Relaxed structures from a DFT study of these cases:
- a single Ru adatom on α-cristobalite SiO2(101) with 4.9 single silanols per nm²
- a 2-atom Ru cluster on α-cristobalite SiO2(101) with 4.9 single silanols per nm²
- a 3-atom Ru cluster on α-cristobalite SiO2(101) with 4.9 single silanols per nm²
- a 4-atom Ru cluster on α-cristobalite SiO2(101) with 4.9 single silanols per nm²
- a 5-atom Ru cluster on α-cristobalite SiO2(101) with 4.9 single silanols per nm²
- a 6-atom Ru cluster on α-cristobalite SiO2(101) with 4.9 single silanols per nm²

They can include metastable forms and reference structures, such as a clean host or a free molecule. Learned potentials proposed many of the starting structures, and made any amorphous part.

A slab (H16O64Ru6Si32, net moment 2 μB), relaxed in r2SCAN+rVV10 with the first 40 atoms held:
118
Lattice="12.8567 0 0 -2.0524 12.6918 0 0 0 26.8" pbc="T T F"
H 7.08 2.814 2
H 3.353 5.987 2
H -0.375 9.16 2
H 8.755 12.333 2
H 1.73 0.184 2.474
H 10.859 3.357 2.474
H 7.132 6.53 2.474
H 3.405 9.703 2.474
O 5.86 1.102 3.332
O 2.133 4.275 3.332
O 11.262 7.448 3.332
O 7.535 10.621 3.332
Si 6.589 2.542 3.355
Si 2.862 5.715 3.355
Si -0.866 8.888 3.355
Si 8.264 12.061 3.355
Si 2.254 0.294 3.843
O 9.267 0.518 3.774
Si 11.383 3.467 3.843
O 5.539 3.691 3.774
Si 7.656 6.64 3.843
O 1.812 6.864 3.774
Si 3.929 9.813 3.843
O 10.941 10.037 3.774
O 0 2.816 3.898
O 9.129 5.989 3.898
O 5.402 9.162 3.898
O 1.675 12.335 3.898
Si 5.232 0.017 4.345
O 2.383 1.84 4.29
Si 1.505 3.19 4.345
O 11.512 5.013 4.29
Si 10.634 6.363 4.345
O 7.785 8.186 4.29
Si 6.907 9.536 4.345
O 4.058 11.359 4.29
O 7.806 2.578 4.414
O 4.078 5.75 4.414
O 0.351 8.923 4.414
O 9.48 12.096 4.414
Si 9.1 1.717 4.842
Si 5.377 4.892 4.831
O 10.403 2.674 4.868
O 6.68 5.849 4.865
Si 1.652 8.067 4.861
O 2.959 9.018 4.863
Si 10.778 11.239 4.855
O -0.772 12.188 4.864
O 5.213 0.659 5.836
O 1.583 3.834 5.821
O 6.987 10.189 5.812
O 10.62 6.938 5.856
O 8.865 1.107 6.319
O 5.17 4.265 6.293
O 1.483 7.541 6.385
O 10.579 10.666 6.354
O 0.169 2.145 7.193
O 5.569 8.514 7.241
Si 4.664 0.422 7.341
Si 0.96 3.558 7.286
Si 6.35 9.925 7.255
O 1.844 11.681 7.341
Si 10.073 6.758 7.36
O 9.279 5.358 7.532
O -0.076 4.77 7.602
O 5.303 11.092 7.599
O 9.07 7.976 7.702
Si 9.48 1.276 7.803
Si 5.709 4.509 7.786
O 10.954 0.655 7.876
O 3.728 1.617 7.852
Si 1.993 7.71 7.918
Si -1.729 10.879 7.866
O 7.167 3.823 7.952
O -0.267 10.22 8.026
O 5.922 6.093 8.074
O 3.489 7.108 8.085
O 9.59 2.841 8.186
O -1.581 12.436 8.25
Si 12.448 1.106 8.298
Si 5.043 7.416 8.3
O 5.918 0.363 8.367
O 2.075 3.564 8.439
Si 8.675 4.143 8.394
O 11.302 6.815 8.402
O 2.098 9.261 8.381
O 7.5 9.956 8.382
Si 1.239 10.639 8.424
Si 5.178 12.228 8.741
O 8.52 0.483 8.833
O 4.594 3.904 8.776
Si -0.279 5.877 8.764
Si 8.83 9.143 8.796
O 1.007 6.858 8.872
O 10.107 10.118 8.873
Si 3.334 2.687 9.055
O 12.455 1.793 9.765
O 5.287 8.034 9.836
O 1.217 11.328 9.899
H 2.445 0.57 10.033
O 2.194 1.509 10.049
O 8.703 4.492 10.024
H 0.521 1.73 10.12
H 6.224 8.166 10.075
H 4.764 10.469 10.104
O -0.658 5.141 10.165
O 8.407 8.519 10.242
O 5.082 11.382 10.177
H -0.366 4.226 10.258
H 9.585 4.636 10.399
H 2.022 11.612 10.373
Ru 5.068 4.512 10.835
H 9.057 8.087 10.799
Ru 5.646 1.708 11.178
Ru 3.561 2.659 11.32
Ru 7.041 3.63 11.312
Ru 4.543 6.519 11.431
Ru 4.356 12.56 11.845

A slab (H16O64Ru6Si32, net moment 2 μB), relaxed in r2SCAN+rVV10 with the first 40 atoms held:
118
Lattice="12.8567 0 0 -2.0524 12.6918 0 0 0 26.8" pbc="T T F"
H 7.08 2.814 2
H 3.353 5.987 2
H -0.375 9.16 2
H 8.755 12.333 2
H 1.73 0.184 2.474
H 10.859 3.357 2.474
H 7.132 6.53 2.474
H 3.405 9.703 2.474
O 5.86 1.102 3.332
O 2.133 4.275 3.332
O 11.262 7.448 3.332
O 7.535 10.621 3.332
Si 6.589 2.542 3.355
Si 2.862 5.715 3.355
Si -0.866 8.888 3.355
Si 8.264 12.061 3.355
Si 2.254 0.294 3.843
O 9.267 0.518 3.774
Si 11.383 3.467 3.843
O 5.539 3.691 3.774
Si 7.656 6.64 3.843
O 1.812 6.864 3.774
Si 3.929 9.813 3.843
O 10.941 10.037 3.774
O 0 2.816 3.898
O 9.129 5.989 3.898
O 5.402 9.162 3.898
O 1.675 12.335 3.898
Si 5.232 0.017 4.345
O 2.383 1.84 4.29
Si 1.505 3.19 4.345
O 11.512 5.013 4.29
Si 10.634 6.363 4.345
O 7.785 8.186 4.29
Si 6.907 9.536 4.345
O 4.058 11.359 4.29
O 7.806 2.578 4.414
O 4.078 5.75 4.414
O 0.351 8.923 4.414
O 9.48 12.096 4.414
Si 9.102 1.722 4.845
Si 5.374 4.889 4.84
Si 1.653 8.071 4.827
O 10.411 2.666 4.865
O 6.673 5.848 4.866
O 2.955 9.025 4.861
Si 10.783 11.238 4.854
O -0.775 12.197 4.862
O 5.272 0.688 5.817
O 1.498 3.851 5.815
O 10.734 6.971 5.845
O 6.871 10.053 5.878
O 8.877 1.147 6.336
O 5.16 4.26 6.313
O 1.474 7.464 6.293
O 10.615 10.678 6.358
O 9.296 5.295 7.188
O 1.887 11.656 7.22
Si 4.696 0.384 7.288
Si 0.979 3.631 7.324
Si 10.11 6.696 7.314
O 0.242 2.185 7.377
Si 6.336 9.891 7.39
O 9.084 7.916 7.623
O 5.479 8.527 7.62
O 5.369 11.137 7.714
Si 9.491 1.337 7.819
O 3.641 1.513 7.753
Si 5.777 4.434 7.794
O 0.033 4.823 7.805
Si 1.927 7.706 7.812
O 10.959 0.676 7.877
O 7.252 3.817 7.894
Si -1.688 10.847 7.874
O 3.35 6.928 8.044
O -0.196 10.249 8.024
O 9.657 2.893 8.22
O 5.84 6.007 8.159
O 2.235 9.259 8.16
O 2.265 3.649 8.299
Si 8.755 4.244 8.291
Si 1.346 10.599 8.321
O -1.583 12.409 8.295
O 5.885 0.424 8.38
Si 12.449 1.069 8.352
Si 4.883 7.27 8.417
O 7.581 9.929 8.412
O 11.149 6.629 8.538
O 0.706 7.202 8.707
Si 3.498 2.758 8.764
O 4.843 3.631 8.838
Si 8.889 9.037 8.772
O 10.168 10.03 8.842
Si 5.161 12.308 8.807
O 8.504 0.584 8.857
Si -0.372 5.795 9.087
H 11.476 3.639 9.581
O 8.789 4.883 9.78
O 1.516 11.237 9.811
O 12.313 1.672 9.859
O 11.52 4.526 9.976
O 4.763 7.472 10.062
H 9.691 4.853 10.152
O 8.571 8.351 10.208
H 0.231 2.006 10.333
O 3.128 2.208 10.283
H 2.362 11.089 10.25
O 4.836 11.705 10.282
H 8.964 7.488 10.372
H 3.34 1.301 10.531
H 5.561 7.576 10.591
Ru 3.079 6.129 10.866
Ru 0.883 6.799 10.859
H 5.57 11.518 10.87
Ru 2.355 3.908 11.546
Ru 0.205 4.599 11.517
Ru 2.878 5.542 13.11
Ru 0.712 6.212 13.134

A slab (H16O64Ru6Si32, net moment 4 μB), relaxed in r2SCAN+rVV10 with the first 40 atoms held:
118
Lattice="12.8567 0 0 -2.0524 12.6918 0 0 0 26.8" pbc="T T F"
H 7.08 2.814 2
H 3.353 5.987 2
H -0.375 9.16 2
H 8.755 12.333 2
H 1.73 0.184 2.474
H 10.859 3.357 2.474
H 7.132 6.53 2.474
H 3.405 9.703 2.474
O 5.86 1.102 3.332
O 2.133 4.275 3.332
O 11.262 7.448 3.332
O 7.535 10.621 3.332
Si 6.589 2.542 3.355
Si 2.862 5.715 3.355
Si -0.866 8.888 3.355
Si 8.264 12.061 3.355
Si 2.254 0.294 3.843
O 9.267 0.518 3.774
Si 11.383 3.467 3.843
O 5.539 3.691 3.774
Si 7.656 6.64 3.843
O 1.812 6.864 3.774
Si 3.929 9.813 3.843
O 10.941 10.037 3.774
O 0 2.816 3.898
O 9.129 5.989 3.898
O 5.402 9.162 3.898
O 1.675 12.335 3.898
Si 5.232 0.017 4.345
O 2.383 1.84 4.29
Si 1.505 3.19 4.345
O 11.512 5.013 4.29
Si 10.634 6.363 4.345
O 7.785 8.186 4.29
Si 6.907 9.536 4.345
O 4.058 11.359 4.29
O 7.806 2.578 4.414
O 4.078 5.75 4.414
O 0.351 8.923 4.414
O 9.48 12.096 4.414
Si 5.378 4.893 4.848
Si 1.656 8.063 4.846
Si 9.102 1.717 4.857
O 10.408 2.671 4.866
O 6.683 5.846 4.863
O 2.949 9.031 4.866
Si 10.775 11.24 4.854
O -0.77 12.185 4.87
O 5.232 0.631 5.838
O 1.539 3.825 5.826
O 6.941 10.261 5.775
O 10.65 6.96 5.855
O 5.181 4.312 6.337
O 1.505 7.448 6.327
O 8.887 1.147 6.355
O 10.558 10.688 6.364
O 5.726 8.464 7.192
Si 6.375 9.941 7.242
Si 4.678 0.422 7.335
O 0.169 2.116 7.258
Si 0.919 3.561 7.289
Si 10.095 6.691 7.345
O 9.386 5.25 7.417
O 1.897 11.668 7.435
O 3.645 1.598 7.706
O -0.126 4.73 7.665
O 5.278 11.047 7.662
Si 5.773 4.495 7.834
Si 2.109 7.588 7.824
O 9.074 7.867 7.763
Si 9.444 1.275 7.872
O 7.22 3.794 7.949
O -0.246 10.214 7.949
Si -1.735 10.832 7.872
O 10.931 0.647 7.957
O 3.626 7.081 7.963
O 5.981 6.048 8.215
O 2.127 9.157 8.227
Si 12.438 1.068 8.336
O 9.571 2.811 8.349
Si 5.158 7.432 8.314
O 7.623 10.04 8.256
O 5.907 0.476 8.379
O 2.103 3.567 8.39
Si 8.712 4.18 8.441
O 11.346 6.745 8.422
Si 1.28 10.507 8.356
O -1.634 12.372 8.361
Si 3.451 2.78 8.805
O 4.725 3.777 8.832
O 1.198 6.672 8.775
Si 8.801 9.088 8.807
Si 5.093 12.208 8.779
O 8.477 0.429 8.856
Si -0.186 5.843 8.887
O 10.196 9.946 8.878
O 12.551 1.838 9.778
O 5.321 8.124 9.774
O 8.624 4.752 9.943
O 1.293 10.972 9.953
H -0.326 3.83 10.082
O -0.353 4.803 10.176
H 6.215 8.108 10.156
O 8.25 8.582 10.236
O 4.661 11.532 10.194
O 3.25 2.136 10.278
Ru -1.279 8.075 10.285
H 2.157 11.228 10.312
H 9.313 5.269 10.38
H 5.019 10.661 10.402
H -0.072 1.324 10.555
H 8.969 8.211 10.833
H 3.886 2.373 10.955
Ru 0.141 9.56 11.29
Ru -0.424 6.365 11.671
Ru 10.591 7.636 12.393
Ru 0.962 7.863 12.606
Ru -0.928 9.165 13.351

A slab (H16O64Ru6Si32, net moment 4 μB), relaxed in r2SCAN+rVV10 with the first 40 atoms held:
118
Lattice="12.8567 0 0 -2.0524 12.6918 0 0 0 26.8" pbc="T T F"
H 7.08 2.814 2
H 3.353 5.987 2
H -0.375 9.16 2
H 8.755 12.333 2
H 1.73 0.184 2.474
H 10.859 3.357 2.474
H 7.132 6.53 2.474
H 3.405 9.703 2.474
O 5.86 1.102 3.332
O 2.133 4.275 3.332
O 11.262 7.448 3.332
O 7.535 10.621 3.332
Si 6.589 2.542 3.355
Si 2.862 5.715 3.355
Si -0.866 8.888 3.355
Si 8.264 12.061 3.355
Si 2.254 0.294 3.843
O 9.267 0.518 3.774
Si 11.383 3.467 3.843
O 5.539 3.691 3.774
Si 7.656 6.64 3.843
O 1.812 6.864 3.774
Si 3.929 9.813 3.843
O 10.941 10.037 3.774
O 0 2.816 3.898
O 9.129 5.989 3.898
O 5.402 9.162 3.898
O 1.675 12.335 3.898
Si 5.232 0.017 4.345
O 2.383 1.84 4.29
Si 1.505 3.19 4.345
O 11.512 5.013 4.29
Si 10.634 6.363 4.345
O 7.785 8.186 4.29
Si 6.907 9.536 4.345
O 4.058 11.359 4.29
O 7.806 2.578 4.414
O 4.078 5.75 4.414
O 0.351 8.923 4.414
O 9.48 12.096 4.414
Si 9.101 1.717 4.845
Si 5.378 4.894 4.828
O 10.402 2.675 4.867
O 6.68 5.851 4.865
Si 1.652 8.067 4.858
O 2.958 9.018 4.864
Si 10.778 11.238 4.854
O -0.773 12.187 4.864
O 5.217 0.656 5.838
O 1.576 3.821 5.829
O 6.984 10.189 5.812
O 10.622 6.948 5.852
O 8.874 1.114 6.326
O 5.179 4.265 6.288
O 10.575 10.657 6.349
O 1.471 7.535 6.377
O 0.152 2.138 7.209
O 5.557 8.513 7.235
Si 4.649 0.418 7.336
Si 0.957 3.545 7.298
Si 6.342 9.922 7.252
O 1.815 11.682 7.317
Si 10.067 6.747 7.35
O 9.289 5.335 7.492
O -0.073 4.763 7.616
O 5.291 11.085 7.596
O 9.052 7.951 7.705
Si 9.467 1.269 7.821
O 3.726 1.62 7.848
Si 5.711 4.516 7.779
O 10.941 0.65 7.919
Si 1.987 7.705 7.905
Si -1.738 10.865 7.863
O 7.166 3.83 7.961
O -0.277 10.202 8.03
O 5.926 6.1 8.074
O 3.481 7.099 8.069
O 9.572 2.83 8.226
O -1.589 12.419 8.25
Si 12.445 1.093 8.316
Si 5.032 7.415 8.292
O 5.881 0.333 8.386
Si 8.677 4.15 8.394
O 11.289 6.804 8.402
O 2.1 9.259 8.357
O 7.489 9.946 8.381
Si 1.231 10.631 8.401
O 2.064 3.538 8.458
Si 5.152 12.21 8.747
O 8.495 0.466 8.833
O 4.586 3.92 8.76
Si -0.284 5.879 8.766
Si 8.816 9.126 8.794
O 0.997 6.868 8.869
O 10.097 10.098 8.865
Si 3.334 2.671 9.074
O 12.485 1.76 9.79
O 5.256 8.035 9.832
O 1.23 11.316 9.881
H 2.483 0.539 10.035
O 8.72 4.564 10.007
O 2.248 1.481 10.077
H 0.552 1.699 10.136
H 6.19 8.134 10.095
H 4.794 10.411 10.096
O -0.671 5.168 10.178
O 8.392 8.511 10.243
O 5.035 11.347 10.172
H -0.307 4.289 10.332
H 2.048 11.608 10.315
H 9.611 4.697 10.368
Ru 5.029 4.544 10.77
H 9.036 8.058 10.79
Ru 5.804 1.773 11.217
Ru 3.646 2.646 11.313
Ru 7.047 3.757 11.345
Ru 4.432 6.516 11.405
Ru 4.442 12.547 11.873

A slab (H16O64Ru6Si32, net moment 2 μB), relaxed in r2SCAN+rVV10 with the first 40 atoms held:
118
Lattice="12.8567 0 0 -2.0524 12.6918 0 0 0 26.8" pbc="T T F"
H 7.08 2.814 2
H 3.353 5.987 2
H -0.375 9.16 2
H 8.755 12.333 2
H 1.73 0.184 2.474
H 10.859 3.357 2.474
H 7.132 6.53 2.474
H 3.405 9.703 2.474
O 5.86 1.102 3.332
O 2.133 4.275 3.332
O 11.262 7.448 3.332
O 7.535 10.621 3.332
Si 6.589 2.542 3.355
Si 2.862 5.715 3.355
Si -0.866 8.888 3.355
Si 8.264 12.061 3.355
Si 2.254 0.294 3.843
O 9.267 0.518 3.774
Si 11.383 3.467 3.843
O 5.539 3.691 3.774
Si 7.656 6.64 3.843
O 1.812 6.864 3.774
Si 3.929 9.813 3.843
O 10.941 10.037 3.774
O 0 2.816 3.898
O 9.129 5.989 3.898
O 5.402 9.162 3.898
O 1.675 12.335 3.898
Si 5.232 0.017 4.345
O 2.383 1.84 4.29
Si 1.505 3.19 4.345
O 11.512 5.013 4.29
Si 10.634 6.363 4.345
O 7.785 8.186 4.29
Si 6.907 9.536 4.345
O 4.058 11.359 4.29
O 7.806 2.578 4.414
O 4.078 5.75 4.414
O 0.351 8.923 4.414
O 9.48 12.096 4.414
Si 9.102 1.722 4.847
Si 5.374 4.889 4.841
Si 1.654 8.071 4.828
O 10.412 2.667 4.867
O 6.674 5.848 4.868
O 2.956 9.026 4.862
Si 10.783 11.238 4.855
O -0.774 12.198 4.864
O 5.271 0.69 5.817
O 1.496 3.855 5.814
O 10.733 6.971 5.846
O 6.872 10.053 5.879
O 8.879 1.145 6.338
O 5.154 4.257 6.312
O 1.479 7.459 6.292
O 10.617 10.675 6.36
O 9.293 5.297 7.192
O 1.884 11.652 7.213
Si 4.69 0.383 7.286
Si 0.972 3.633 7.322
Si 10.107 6.698 7.316
O 0.234 2.185 7.369
Si 6.332 9.89 7.39
O 9.081 7.92 7.624
O 5.475 8.526 7.618
O 5.366 11.138 7.711
Si 9.488 1.337 7.824
O 3.632 1.509 7.752
Si 5.772 4.431 7.793
O 0.025 4.822 7.808
Si 1.925 7.703 7.813
O 10.955 0.675 7.893
O 7.246 3.812 7.887
Si -1.689 10.849 7.877
O -0.199 10.249 8.035
O 3.347 6.927 8.055
O 9.652 2.894 8.223
O 5.837 6.004 8.158
O 2.233 9.256 8.162
O 2.256 3.646 8.299
Si 8.747 4.244 8.292
Si 1.346 10.598 8.322
O -1.583 12.412 8.293
O 5.877 0.423 8.381
Si 12.45 1.073 8.354
Si 4.882 7.269 8.42
O 7.574 9.929 8.417
O 11.145 6.636 8.543
O 0.699 7.198 8.699
Si 3.492 2.755 8.763
O 4.837 3.629 8.837
Si 8.886 9.041 8.774
O 10.163 10.036 8.845
Si 5.153 12.308 8.806
O 8.496 0.585 8.86
Si -0.376 5.796 9.091
H 11.444 3.64 9.572
O 8.766 4.881 9.782
O 1.523 11.241 9.81
O 12.329 1.679 9.861
O 11.484 4.526 9.967
O 4.772 7.474 10.066
H 9.668 4.858 10.157
O 8.568 8.356 10.212
H 2.384 11.127 10.23
H 0.243 2.064 10.307
O 3.126 2.207 10.284
O 4.819 11.703 10.279
H 8.984 7.508 10.391
H 3.304 1.29 10.524
H 5.577 7.554 10.591
Ru 3.073 6.15 10.868
Ru 0.882 6.825 10.864
H 5.548 11.476 10.859
Ru 2.34 3.919 11.518
Ru 0.189 4.62 11.474
Ru 2.861 5.525 13.099
Ru 0.695 6.209 13.118

A slab (H16O64Ru6Si32, net moment 2 μB), relaxed in r2SCAN+rVV10 with the first 40 atoms held:
118
Lattice="12.8567 0 0 -2.0524 12.6918 0 0 0 26.8" pbc="T T F"
H 7.08 2.814 2
H 3.353 5.987 2
H -0.375 9.16 2
H 8.755 12.333 2
H 1.73 0.184 2.474
H 10.859 3.357 2.474
H 7.132 6.53 2.474
H 3.405 9.703 2.474
O 5.86 1.102 3.332
O 2.133 4.275 3.332
O 11.262 7.448 3.332
O 7.535 10.621 3.332
Si 6.589 2.542 3.355
Si 2.862 5.715 3.355
Si -0.866 8.888 3.355
Si 8.264 12.061 3.355
Si 2.254 0.294 3.843
O 9.267 0.518 3.774
Si 11.383 3.467 3.843
O 5.539 3.691 3.774
Si 7.656 6.64 3.843
O 1.812 6.864 3.774
Si 3.929 9.813 3.843
O 10.941 10.037 3.774
O 0 2.816 3.898
O 9.129 5.989 3.898
O 5.402 9.162 3.898
O 1.675 12.335 3.898
Si 5.232 0.017 4.345
O 2.383 1.84 4.29
Si 1.505 3.19 4.345
O 11.512 5.013 4.29
Si 10.634 6.363 4.345
O 7.785 8.186 4.29
Si 6.907 9.536 4.345
O 4.058 11.359 4.29
O 7.806 2.578 4.414
O 4.078 5.75 4.414
O 0.351 8.923 4.414
O 9.48 12.096 4.414
Si 9.098 1.71 4.844
Si 1.636 8.062 4.846
Si 10.784 11.244 4.839
O 10.403 2.668 4.868
Si 5.38 4.889 4.859
O 6.682 5.846 4.862
O 2.949 9.007 4.865
O -0.775 12.203 4.863
O 5.254 0.667 5.825
O 1.565 3.823 5.829
O 10.621 7.006 5.833
O 7.034 10.173 5.828
O 8.864 1.044 6.298
O 1.287 7.494 6.314
O 10.633 10.677 6.342
O 5.261 4.283 6.36
O 5.484 8.567 7.129
Si 4.68 0.448 7.314
O 0.105 2.241 7.305
Si 0.951 3.618 7.3
Si 10.089 6.8 7.338
Si 6.334 9.919 7.259
O 1.809 11.744 7.325
O 9.35 5.368 7.424
O -0.045 4.841 7.636
O 5.359 11.162 7.569
O 3.721 1.692 7.709
O 3.408 6.985 7.664
Si 9.427 1.246 7.796
Si 1.964 7.676 7.773
O 9.073 7.979 7.772
Si -1.691 10.943 7.842
O 10.915 0.625 7.93
Si 5.766 4.644 7.864
O 9.565 2.827 8.061
O 5.815 6.225 8.078
O 2.124 9.243 8.13
O -0.252 10.28 8.107
O 7.227 4.011 8.176
Si 4.84 7.531 8.209
O -1.557 12.509 8.217
Si 12.405 1.121 8.317
O 5.885 0.446 8.387
O 2.123 3.614 8.415
Si 8.805 4.201 8.392
O 11.316 6.874 8.383
Si 1.309 10.611 8.377
O 7.442 9.856 8.462
Si 3.491 2.844 8.821
Si -0.261 5.973 8.77
Si 8.862 9.188 8.815
O 10.067 10.259 8.81
Si 5.11 12.221 8.764
O 8.454 0.516 8.861
O 4.716 3.927 8.899
O 1.04 6.919 8.875
O 4.624 8.259 9.616
O 12.475 1.801 9.798
O 1.491 11.164 9.892
O 9.24 4.524 9.953
H 10.185 4.718 10.104
H 6.897 7.136 10.11
O 4.767 11.44 10.142
O -0.695 5.269 10.18
H 4.931 10.484 10.168
H 2.39 11.186 10.245
O 3.426 2.282 10.333
O 8.95 8.691 10.403
H 12.149 1.296 10.546
H 3.061 1.413 10.511
H -0.133 4.566 10.522
H 9.693 9.103 10.858
Ru 5.4 7.117 11.087
Ru 5.45 4.83 11.178
Ru 7.833 4.974 11.611
Ru 7.755 7.223 11.569
Ru 6.187 7.22 13.244
Ru 6.223 4.914 13.333

A slab (H16O64Ru6Si32, net moment 2 μB), relaxed in PBEsol with the first 40 atoms held:
118
Lattice="12.8567 0 0 -2.0524 12.6918 0 0 0 26.8" pbc="T T F"
H 7.08 2.814 2
H 3.353 5.987 2
H -0.375 9.16 2
H 8.755 12.333 2
H 1.73 0.184 2.474
H 10.859 3.357 2.474
H 7.132 6.53 2.474
H 3.405 9.703 2.474
O 5.86 1.102 3.332
O 2.133 4.275 3.332
O 11.262 7.448 3.332
O 7.535 10.621 3.332
Si 6.589 2.542 3.355
Si 2.862 5.715 3.355
Si -0.866 8.888 3.355
Si 8.264 12.061 3.355
Si 2.254 0.294 3.843
O 9.267 0.518 3.774
Si 11.383 3.467 3.843
O 5.539 3.691 3.774
Si 7.656 6.64 3.843
O 1.812 6.864 3.774
Si 3.929 9.813 3.843
O 10.941 10.037 3.774
O 0 2.816 3.898
O 9.129 5.989 3.898
O 5.402 9.162 3.898
O 1.675 12.335 3.898
Si 5.232 0.017 4.345
O 2.383 1.84 4.29
Si 1.505 3.19 4.345
O 11.512 5.013 4.29
Si 10.634 6.363 4.345
O 7.785 8.186 4.29
Si 6.907 9.536 4.345
O 4.058 11.359 4.29
O 7.806 2.578 4.414
O 4.078 5.75 4.414
O 0.351 8.923 4.414
O 9.48 12.096 4.414
Si 5.383 4.896 4.831
Si 9.105 1.715 4.861
O 10.407 2.678 4.882
O 6.686 5.857 4.882
Si 1.656 8.066 4.88
O 2.965 9.02 4.878
Si 10.781 11.237 4.871
O -0.766 12.189 4.881
O 5.214 0.661 5.838
O 1.59 3.81 5.843
O 6.936 10.18 5.827
O 10.614 6.944 5.864
O 5.187 4.253 6.29
O 8.892 1.12 6.358
O 1.498 7.564 6.423
O 10.578 10.676 6.385
O 0.101 2.148 7.204
Si 4.625 0.432 7.334
Si 0.939 3.542 7.307
Si 6.311 9.988 7.295
O 1.817 11.679 7.344
Si 10.043 6.766 7.366
O 5.506 8.586 7.385
O 9.22 5.372 7.516
O -0.077 4.788 7.592
O 5.279 11.177 7.635
O 9.042 7.996 7.706
O 3.663 1.638 7.794
Si 5.689 4.548 7.789
Si 9.454 1.299 7.873
Si -1.746 10.891 7.913
O 10.927 0.675 8.035
O 7.129 3.832 8.025
Si 1.97 7.733 7.981
O 5.923 6.134 8.06
O -0.284 10.23 8.107
O 3.464 7.125 8.21
O 9.565 2.873 8.254
O -1.594 12.451 8.308
O 5.858 0.423 8.396
Si 12.445 1.135 8.375
Si 8.646 4.18 8.44
O 11.256 6.802 8.437
Si 5.027 7.431 8.409
O 7.505 10.048 8.384
O 2.01 3.511 8.512
O 2.079 9.285 8.464
Si 1.227 10.678 8.486
O 4.494 3.99 8.727
Si -0.31 5.865 8.784
Si 8.791 9.165 8.805
Si 5.11 12.279 8.826
O 8.477 0.519 8.909
O 0.958 6.877 8.918
O 10.091 10.117 8.927
Si 3.337 2.67 9.056
O -0.281 1.844 9.834
O 1.241 11.429 9.938
O 5.369 7.946 9.979
H 2.508 0.496 10.087
O 8.738 4.605 10.063
H 6.34 8.1 10.149
H 4.736 10.397 10.091
O 2.29 1.46 10.175
H 0.671 1.739 10.157
H -0.393 4.161 10.231
O -0.711 5.085 10.166
O 8.273 8.526 10.232
O 4.975 11.34 10.22
H 9.66 4.687 10.396
H 2.084 11.754 10.389
Ru 4.981 4.471 10.739
H 8.86 7.956 10.752
Ru 6.146 1.824 11.032
Ru 3.868 2.386 11.217
Ru 7.083 3.851 11.331
Ru 4.699 6.425 11.462
Ru 4.071 12.544 11.717

A slab (H16O64Ru6Si32, net moment 2 μB), relaxed in rev-vdW-DF2 with the first 40 atoms held:
118
Lattice="12.8567 0 0 -2.0524 12.6918 0 0 0 26.8" pbc="T T F"
H 7.08 2.814 2
H 3.353 5.987 2
H -0.375 9.16 2
H 8.755 12.333 2
H 1.73 0.184 2.474
H 10.859 3.357 2.474
H 7.132 6.53 2.474
H 3.405 9.703 2.474
O 5.86 1.102 3.332
O 2.133 4.275 3.332
O 11.262 7.448 3.332
O 7.535 10.621 3.332
Si 6.589 2.542 3.355
Si 2.862 5.715 3.355
Si -0.866 8.888 3.355
Si 8.264 12.061 3.355
Si 2.254 0.294 3.843
O 9.267 0.518 3.774
Si 11.383 3.467 3.843
O 5.539 3.691 3.774
Si 7.656 6.64 3.843
O 1.812 6.864 3.774
Si 3.929 9.813 3.843
O 10.941 10.037 3.774
O 0 2.816 3.898
O 9.129 5.989 3.898
O 5.402 9.162 3.898
O 1.675 12.335 3.898
Si 5.232 0.017 4.345
O 2.383 1.84 4.29
Si 1.505 3.19 4.345
O 11.512 5.013 4.29
Si 10.634 6.363 4.345
O 7.785 8.186 4.29
Si 6.907 9.536 4.345
O 4.058 11.359 4.29
O 7.806 2.578 4.414
O 4.078 5.75 4.414
O 0.351 8.923 4.414
O 9.48 12.096 4.414
Si 5.381 4.892 4.841
Si 9.102 1.713 4.864
O 10.41 2.676 4.893
O 6.688 5.854 4.891
Si 1.653 8.063 4.881
O 2.966 9.019 4.89
Si 10.779 11.234 4.875
O -0.764 12.188 4.891
O 5.22 0.661 5.848
O 1.583 3.819 5.845
O 6.963 10.192 5.826
O 10.621 6.957 5.862
O 5.174 4.245 6.303
O 8.862 1.102 6.352
O 1.47 7.53 6.412
O 10.567 10.649 6.38
O 0.147 2.119 7.225
Si 4.638 0.415 7.349
Si 0.95 3.538 7.319
O 5.556 8.513 7.309
Si 6.329 9.939 7.284
O 1.834 11.654 7.341
Si 10.047 6.752 7.363
O 9.262 5.329 7.491
O -0.098 4.759 7.627
O 5.26 11.099 7.635
O 9.016 7.959 7.713
O 3.67 1.608 7.836
Si 5.714 4.498 7.801
O 10.945 0.609 7.943
Si 9.471 1.255 7.854
Si -1.728 10.845 7.902
O 7.163 3.776 7.99
Si 1.992 7.685 7.956
O 5.962 6.082 8.109
O 3.488 7.055 8.116
O -0.262 10.167 8.056
O 9.606 2.826 8.257
O -1.562 12.407 8.303
O 5.871 0.382 8.421
Si 12.448 1.078 8.355
Si 8.677 4.137 8.418
O 11.263 6.812 8.435
Si 5.043 7.389 8.36
O 2.13 9.242 8.432
O 7.498 10.003 8.405
O 2.039 3.539 8.514
Si 1.246 10.618 8.455
O 4.558 3.927 8.774
Si -0.311 5.866 8.801
Si 8.799 9.13 8.825
Si 5.13 12.225 8.804
O 8.496 0.468 8.89
O 0.985 6.85 8.92
O 10.11 10.076 8.923
Si 3.348 2.675 9.081
O 12.473 1.761 9.835
O 5.29 7.975 9.927
O 1.22 11.336 9.93
O 8.726 4.574 10.043
H 2.472 0.512 10.098
O 2.244 1.469 10.176
H 0.542 1.698 10.207
O -0.73 5.135 10.209
H 6.245 8.086 10.169
H 4.788 10.398 10.16
O 4.996 11.351 10.236
O 8.323 8.501 10.268
H -0.369 4.24 10.353
H 9.633 4.687 10.405
H 2.041 11.586 10.422
H 8.947 8.007 10.823
Ru 4.986 4.53 10.858
Ru 6.003 1.787 11.155
Ru 3.769 2.431 11.299
Ru 7.077 3.808 11.368
Ru 4.553 6.491 11.501
Ru 4.282 12.546 11.892
